Relaxed structures: Fm-3m Al(100) on P6322 CaTa4O11(10-12)

13 cells of Al(100) on 1 of CaTa4O11(10-12), with [01-3] along [1-210]; the film is strained by +3.1% and −4.6% in the plane and +1.0% along its normal. The learned potential PET-MAD placed the film on the substrate, for up to three pairs of terminations. DFT then relaxed up to 6 Å on each side of the interface, with the rest of the substrate held and the rest of the film rigid, and the same atoms of each slab alone.

The interface (Al78Ca10O110Ta40), relaxed in r2SCAN+rVV10:
238
Lattice="6.2024 0 0 0 16.3126 0 0 0 44.8" pbc="T T F"
O 3.516 1.743 6.86
O 2.388 9.675 7.011
O 5.702 9.677 6.995
O 0.894 11.97 7.006
O 0.604 1.576 7.083
O 2.381 3.977 7.345
O 1.583 6.738 7.285
O 1.928 14.846 7.412
Ta 5.046 0.982 7.54
Ta 4.06 9.016 7.518
O 4.284 7.166 7.681
O 4.721 15.504 7.821
Ta 2.886 5.687 7.942
Ca 6.179 13.731 7.973
Ta 0.974 10.565 8.078
Ta 2.033 2.237 8.213
O 4.725 4.848 8.644
O 3.994 13.25 8.909
Ta 2.896 14.903 8.912
Ca 0.071 6.828 9.13
O 4.057 9.754 9.136
O 2.449 0.59 9.155
O 5.035 1.662 9.184
O 0.775 3.159 9.421
O 6.005 11.686 9.379
O 2.207 11.355 9.465
O 2.138 5.796 9.643
O 3.098 3.086 9.849
O 0.515 9.088 9.789
O 1.393 14.003 9.763
Ta 5.05 3.528 9.976
Ta 4.119 11.598 10.002
O 0.016 4.862 10.864
Ta 1.983 4.362 11.048
Ta 1.06 12.549 11.025
O 3.631 15.093 10.976
O 3.882 4.76 11.445
O 5.597 7.312 11.401
O 4.656 10.334 11.407
O 5.41 12.976 11.419
O 3.064 12.353 11.46
O 5.121 2.338 11.565
Ta 0.02 9.185 11.687
Ca 3.156 0.916 11.761
O 1 10.888 11.988
O 1.594 2.924 12.209
O 1.565 5.7 12.471
Ta 5.332 5.7 12.471
O 1.536 13.857 12.471
Ta 3.971 13.857 12.471
O 1.594 8.476 12.733
O 1 0.513 12.954
Ta 0 2.212 13.145
Ca 3.101 10.368 13.145
O 5.609 4.066 13.513
O 3.869 6.576 13.472
O 5.202 9.153 13.506
O 5.434 14.733 13.472
O 3.101 15.358 13.537
O 4.609 1.19 13.727
Ta 1.986 6.973 13.925
Ta 1.115 15.129 13.925
O 3.694 12.607 13.953
O 0 6.558 14.1
O 3.101 8.381 14.884
O 0.593 2.331 15.031
Ta 5.087 7.965 15.059
Ta 4.217 16.122 15.059
O 1.508 13.749 15.257
O 0 15.893 15.447
O 2.333 0.206 15.512
O 2.101 5.785 15.478
O 0.768 8.362 15.512
O 2.508 10.873 15.471
Ca 0 4.57 15.839
Ta 3.101 12.726 15.839
O 4.102 14.425 16.03
O 4.695 6.462 16.251
Ta 0.87 1.081 16.513
O 4.637 1.081 16.513
Ta 2.231 9.238 16.513
O 4.667 9.238 16.513
O 4.695 12.014 16.775
O 4.102 4.05 16.996
Ta 3.101 5.749 17.187
Ca 0 13.906 17.187
O 2.333 1.957 17.514
O 0.768 10.114 17.514
O 2.101 12.691 17.549
O 0 2.583 17.579
O 2.508 7.603 17.555
O 1.508 4.727 17.769
Ta 4.217 2.354 17.967
Ta 5.087 10.51 17.967
O 0.593 16.145 17.995
O 3.101 10.095 18.142
O 0 11.918 18.926
Ta 1.115 3.347 19.101
O 3.694 5.868 19.073
Ta 1.986 11.503 19.101
O 4.609 0.973 19.299
O 3.101 3.118 19.49
O 5.202 9.322 19.52
O 5.609 14.41 19.514
O 5.434 3.743 19.554
O 3.869 11.899 19.554
Ca 3.101 8.107 19.881
Ta 0 16.264 19.881
O 1 1.65 20.073
O 1.594 9.999 20.293
O 1.536 4.619 20.555
Ta 3.971 4.619 20.555
O 1.565 12.775 20.555
Ta 5.332 12.775 20.555
O 1.594 15.551 20.817
O 0.999 7.611 21.03
Ta 6.187 9.292 21.233
Ca 3.101 1.165 21.252
O 5.459 5.474 21.48
O 5.627 11.153 21.549
O 3.085 6.14 21.615
O 3.882 13.639 21.587
O 5.205 16.224 21.602
O 4.579 8.277 21.805
O 3.666 3.393 22.049
Ta 1.081 5.91 21.959
Ta 2.008 14.06 22.025
O 0.024 13.615 22.201
O 3.127 15.451 22.998
O 0.47 9.461 23.144
Ta 4.095 6.965 23.174
Ta 5.144 15.031 23.153
O 1.492 4.506 23.288
O 6.142 6.671 23.488
O 2.261 7.34 23.627
O 2.099 12.86 23.592
O 0.81 15.462 23.625
O 2.486 1.679 23.682
Ca 0.049 11.768 23.751
Ta 3.054 3.557 23.974
O 4.08 5.247 24.082
O 4.128 11.096 24.336
O 4.751 13.571 24.428
Ta 0.669 8.17 24.623
O 4.686 8.209 24.613
O 4.632 16.276 24.591
O 4.874 2.866 24.727
Ta 2.379 16.302 24.676
Ca 0.015 4.797 25.045
Ta 3.204 12.662 25.215
O 2.146 9.306 25.3
O 2.219 3.779 25.695
Ta 4.026 9.812 25.735
O 2.599 14.637 25.747
O 0.857 0.576 25.827
Ta 5.222 1.378 25.827
O 0.725 6.86 26.038
O 1.103 12.04 25.976
O 6.098 9.53 26.142
O 3.268 1.008 26.241
Al 1.524 10.413 26.692
Al 2.215 4.058 27.48
Al 0.315 12.857 27.475
Al 2.711 14.281 27.582
Al 1.013 0.605 27.735
Al 0.814 6.613 27.803
Al 3.947 11.688 27.755
Al 4.459 5.524 27.945
Al 5.119 15.333 27.937
Al 3.542 1.608 27.956
Al 5.842 3.039 27.96
Al 3.201 8.075 27.996
Al 5.533 9.293 27.982
Al 1.25 8.652 29.742
Al 6.033 11.182 29.719
Al 2.177 12.376 29.715
Al 0.776 14.811 29.719
Al 1.645 2.358 29.776
Al 0.272 4.837 29.848
Al 4.58 13.555 29.848
Al 3.106 16.06 29.778
Al 5.477 1.042 29.902
Al 4.022 3.617 29.888
Al 2.637 6.088 29.856
Al 5.078 7.334 29.866
Al 3.617 9.909 29.923
Al 1.206 0.42 31.79
Al 3.57 1.687 31.809
Al 2.151 4.216 31.847
Al 0.743 6.743 31.819
Al 3.124 7.976 31.849
Al 5.512 9.243 31.818
Al 1.678 10.506 31.788
Al 0.267 13.016 31.805
Al 2.653 14.221 31.794
Al 5.029 15.471 31.831
Al 5.969 2.96 31.855
Al 4.556 5.473 31.862
Al 4.081 11.75 31.863
Al 5.505 1.074 33.837
Al 1.688 2.329 33.837
Al 4.074 3.583 33.837
Al 0.257 4.838 33.837
Al 2.643 6.093 33.837
Al 5.028 7.348 33.837
Al 1.211 8.603 33.837
Al 3.597 9.858 33.837
Al 5.982 11.112 33.837
Al 2.166 12.367 33.837
Al 4.551 13.622 33.837
Al 0.734 14.877 33.837
Al 3.12 16.132 33.837
Al 1.21 0.445 35.864
Al 3.595 1.7 35.864
Al 5.981 2.955 35.864
Al 2.164 4.21 35.864
Al 4.55 5.465 35.864
Al 0.733 6.719 35.864
Al 3.118 7.974 35.864
Al 5.504 9.229 35.864
Al 1.687 10.484 35.864
Al 4.073 11.739 35.864
Al 0.256 12.994 35.864
Al 2.641 14.248 35.864
Al 5.027 15.503 35.864
Al 5.505 1.075 37.908
Al 1.688 2.329 37.908
Al 4.074 3.584 37.908
Al 0.257 4.839 37.908
Al 2.642 6.094 37.908
Al 5.028 7.349 37.908
Al 1.211 8.604 37.908
Al 3.597 9.858 37.908
Al 5.982 11.113 37.908
Al 2.165 12.368 37.908
Al 4.551 13.623 37.908
Al 0.734 14.878 37.908
Al 3.12 16.132 37.908

The strained slab of Fm-3m Al(100) alone (Al78), relaxed in r2SCAN+rVV10:
78
Lattice="6.2024 0 0 0 16.3126 0 0 0 24" pbc="T T F"
Al 1.217 0.47 7.01
Al 3.603 1.724 7.01
Al 5.988 2.98 7.01
Al 2.172 4.234 7.01
Al 4.557 5.489 7.01
Al 0.741 6.744 7.01
Al 3.126 7.999 7.01
Al 5.511 9.253 7.01
Al 1.694 10.508 7.01
Al 4.08 11.763 7.01
Al 0.263 13.018 7.01
Al 2.649 14.273 7.01
Al 5.034 15.527 7.01
Al 5.512 1.097 9.024
Al 1.695 2.352 9.024
Al 4.08 3.607 9.024
Al 0.263 4.862 9.024
Al 2.649 6.117 9.024
Al 5.034 7.371 9.024
Al 1.218 8.626 9.024
Al 3.603 9.881 9.024
Al 5.989 11.136 9.024
Al 2.172 12.391 9.024
Al 4.557 13.645 9.024
Al 0.741 14.9 9.024
Al 3.126 16.155 9.024
Al 1.218 0.47 11.016
Al 3.603 1.725 11.016
Al 5.989 2.98 11.016
Al 2.172 4.235 11.016
Al 4.558 5.489 11.016
Al 0.741 6.744 11.016
Al 3.126 7.999 11.016
Al 5.512 9.254 11.016
Al 1.695 10.508 11.016
Al 4.081 11.763 11.016
Al 0.264 13.018 11.016
Al 2.649 14.273 11.016
Al 5.035 15.528 11.016
Al 5.512 1.097 13.013
Al 1.696 2.352 13.013
Al 4.081 3.607 13.013
Al 0.264 4.862 13.013
Al 2.65 6.117 13.013
Al 5.035 7.372 13.013
Al 1.218 8.626 13.013
Al 3.604 9.881 13.013
Al 5.989 11.136 13.013
Al 2.173 12.391 13.013
Al 4.558 13.646 13.013
Al 0.741 14.9 13.013
Al 3.127 16.155 13.013
Al 1.217 0.469 15.04
Al 3.603 1.724 15.04
Al 5.988 2.978 15.04
Al 2.171 4.233 15.04
Al 4.557 5.488 15.04
Al 0.74 6.743 15.04
Al 3.126 7.998 15.04
Al 5.511 9.253 15.04
Al 1.694 10.507 15.04
Al 4.08 11.762 15.04
Al 0.263 13.017 15.04
Al 2.648 14.272 15.04
Al 5.034 15.527 15.04
Al 5.512 1.098 17.084
Al 1.695 2.353 17.084
Al 4.081 3.608 17.084
Al 0.264 4.863 17.084
Al 2.65 6.117 17.084
Al 5.035 7.372 17.084
Al 1.218 8.627 17.084
Al 3.604 9.882 17.084
Al 5.989 11.137 17.084
Al 2.172 12.392 17.084
Al 4.558 13.646 17.084
Al 0.741 14.901 17.084
Al 3.127 16.156 17.084
